Relaxed surfaces of Hf5BGe3 (P63/mcm)

Miller indices refer to the conventional cell with roughly a = 8.0 Å, c = 5.5 Å. A slab's termination, or an adsorbate's site, needn't be the most stable one. Unless it was free, the lattice is the bulk crystal's, which may come from another functional.

A (10-10) slab (4 B, 12 Ge and 20 Hf atoms), relaxed in PBEsol:
36
Lattice="5.5346 0 0 0 7.9611 0 0 0 27.3764" pbc="T T F"
Ge 4.151 1.651 7.507
Ge 1.384 6.31 7.507
Hf 0 3.981 7.983
Hf 2.767 3.981 7.983
Hf 1.384 0.947 8.558
Hf 4.151 7.014 8.558
B 0 0 10.221
B 2.767 0 10.221
Hf 4.151 1.925 10.272
Ge 1.384 3.138 10.25
Ge 4.151 4.823 10.25
Hf 1.384 6.036 10.272
Hf 1.384 0.95 11.901
Hf 4.151 7.011 11.901
Hf 0 3.981 12.536
Hf 2.767 3.981 12.536
Ge 4.151 1.586 12.991
Ge 1.384 6.375 12.991
Ge 1.384 2.394 14.386
Ge 4.151 5.567 14.386
Hf 0 0 14.841
Hf 2.767 0 14.841
Hf 4.151 3.03 15.476
Hf 1.384 4.931 15.476
Ge 4.151 0.842 17.126
Hf 1.384 2.056 17.105
Hf 4.151 5.905 17.105
Ge 1.384 7.119 17.126
B 0 3.981 17.155
B 2.767 3.981 17.155
Hf 4.151 3.033 18.818
Hf 1.384 4.928 18.818
Hf 0 0 19.394
Hf 2.767 0 19.394
Ge 1.384 2.329 19.869
Ge 4.151 5.632 19.869

A (11-20) slab (6 B, 18 Ge and 30 Hf atoms), relaxed in PBEsol:
54
Lattice="5.5346 0 0 0 13.7891 0 0 0 26.812" pbc="T T F"
Hf 4.151 0 7.686
Ge 4.151 2.711 7.834
Ge 4.151 11.078 7.834
Hf 1.384 1.716 8.496
Hf 1.384 12.073 8.496
Ge 4.151 6.895 8.708
B 0.068 0 9.419
B 2.699 0 9.419
Hf 2.808 4.554 9.392
Hf 5.493 4.554 9.392
Hf 2.808 9.235 9.392
Hf 5.493 9.235 9.392
Ge 1.384 6.895 10.115
Hf 4.151 1.634 10.443
Hf 4.151 12.155 10.443
Ge 1.384 2.738 10.999
Ge 1.384 11.051 10.999
Hf 1.384 0 11.381
Hf 4.151 6.895 11.515
Ge 4.151 4.173 11.825
Ge 4.151 9.616 11.825
Hf 1.384 5.235 12.407
Hf 1.384 8.555 12.407
Ge 4.151 0 12.599
Hf 0 2.319 13.406
Hf 2.767 2.319 13.406
B 0 6.895 13.406
B 2.767 6.895 13.406
Hf 0 11.47 13.406
Hf 2.767 11.47 13.406
Ge 1.384 0 14.213
Hf 4.151 5.235 14.405
Hf 4.151 8.555 14.405
Ge 1.384 4.173 14.987
Ge 1.384 9.616 14.987
Hf 1.384 6.895 15.298
Hf 4.151 0 15.431
Ge 4.151 2.738 15.813
Ge 4.151 11.051 15.813
Hf 1.384 1.634 16.369
Hf 1.384 12.155 16.369
Ge 4.151 6.895 16.698
B 2.836 0 17.393
B 5.466 0 17.393
Hf 0.041 4.554 17.42
Hf 2.726 4.554 17.42
Hf 0.041 9.235 17.42
Hf 2.726 9.235 17.42
Ge 1.384 6.895 18.104
Hf 4.151 1.716 18.316
Hf 4.151 12.073 18.316
Ge 1.384 2.711 18.978
Ge 1.384 11.078 18.978
Hf 1.384 0 19.126

A (0001) slab (4 B, 12 Ge and 20 Hf atoms), relaxed in PBEsol with the first 15 atoms held:
36
Lattice="7.9611 0 0 -3.9806 6.8945 0 0 0 26.0692" pbc="T T F"
Ge 3.165 0 11.651
Hf 6.036 0 11.651
Hf 0.963 1.668 11.651
Ge -1.582 2.741 11.651
Ge 2.398 4.154 11.651
Hf -3.018 5.227 11.651
B 0 0 13.035
Hf 3.981 2.298 13.035
Hf 0 4.596 13.035
Hf 1.925 0 14.418
Ge 4.796 0 14.418
Hf -0.963 1.668 14.418
Ge 1.582 2.741 14.418
Ge -2.398 4.154 14.418
Hf 3.018 5.227 14.418
Hf 3.981 2.298 7.522
Hf 0 4.596 7.522
Ge 4.817 0 8.704
Ge 1.572 2.722 8.704
Ge -2.409 4.172 8.704
Hf 1.979 0 9.077
Hf -0.99 1.714 9.077
Hf 2.991 5.18 9.077
B 0 0 10.216
Hf 3.981 2.298 10.221
Hf 0 4.596 10.221
B 0 0 15.896
Hf 3.981 2.298 15.992
Hf 0 4.596 15.992
Hf 5.963 0 17.019
Hf 0.999 1.73 17.019
Hf -2.982 5.164 17.019
Ge 3.148 0 17.137
Ge -1.574 2.726 17.137
Ge 2.407 4.168 17.137
B 0 0 17.92

A (21-30) slab (8 B, 24 Ge and 40 Hf atoms), relaxed in PBEsol:
72
Lattice="5.5346 0 0 0 21.0631 0 0 0 26.9616" pbc="T T F"
Ge 4.151 2.439 7.51
Hf 4.151 20.791 7.854
Hf 1.384 1.548 8.361
Ge 4.151 18.138 8.493
Hf 2.771 4.485 8.773
Hf 5.53 4.485 8.773
Hf 1.384 19.238 8.967
Ge 1.384 6.842 9.072
B 0.063 0.028 9.564
B 2.704 0.028 9.564
Ge 4.151 9.908 10.165
Ge 4.151 14.162 10.155
Hf 4.151 1.836 10.271
Hf 4.151 7.161 10.279
Hf 2.808 16.591 10.352
Hf 5.494 16.591 10.352
Ge 1.384 2.97 10.654
Hf 1.384 8.946 10.906
Hf 4.151 19.663 10.861
Ge 4.151 4.575 11.2
Hf 2.808 12.002 11.288
Hf 5.494 12.002 11.288
Hf 1.384 0.37 11.495
Ge 1.384 14.436 11.518
Hf 1.384 5.695 11.607
Ge 1.384 18.671 11.606
B 2.797 7.527 12.178
B 5.505 7.527 12.178
Ge 4.151 0.605 12.684
Ge 4.151 17.419 12.666
Hf 4.151 9.317 12.916
Hf 4.151 14.684 12.935
Hf 0 3.03 13.073
Hf 2.767 3.03 13.073
Ge 1.384 10.505 13.196
Hf 4.151 6.091 13.503
Hf 1.384 16.477 13.458
Ge 4.151 12.063 13.765
Hf 0 19.538 13.889
Hf 2.767 19.538 13.889
Hf 1.384 7.884 14.026
Hf 1.384 13.251 14.046
Ge 1.384 0.9 14.278
Ge 1.384 5.148 14.296
B 0.03 15.041 14.783
B 2.737 15.041 14.783
Ge 4.151 3.897 15.355
Ge 4.151 8.131 15.443
Hf 4.151 16.872 15.354
Hf 4.151 1.135 15.467
Hf 0.041 10.566 15.674
Hf 2.726 10.566 15.674
Ge 1.384 17.992 15.762
Hf 1.384 2.905 16.1
Hf 4.151 13.621 16.056
Ge 4.151 19.597 16.307
Hf 0.041 5.977 16.61
Hf 2.726 5.977 16.61
Hf 1.384 15.407 16.682
Hf 1.384 20.732 16.691
Ge 1.384 8.405 16.807
Ge 1.384 12.659 16.797
B 2.83 1.476 17.398
B 5.471 1.476 17.398
Ge 4.151 15.726 17.89
Hf 4.151 3.33 17.994
Hf 0.004 18.083 18.188
Hf 2.763 18.083 18.188
Ge 1.384 4.43 18.469
Hf 4.151 21.02 18.6
Hf 1.384 1.776 19.107
Ge 1.384 20.128 19.452
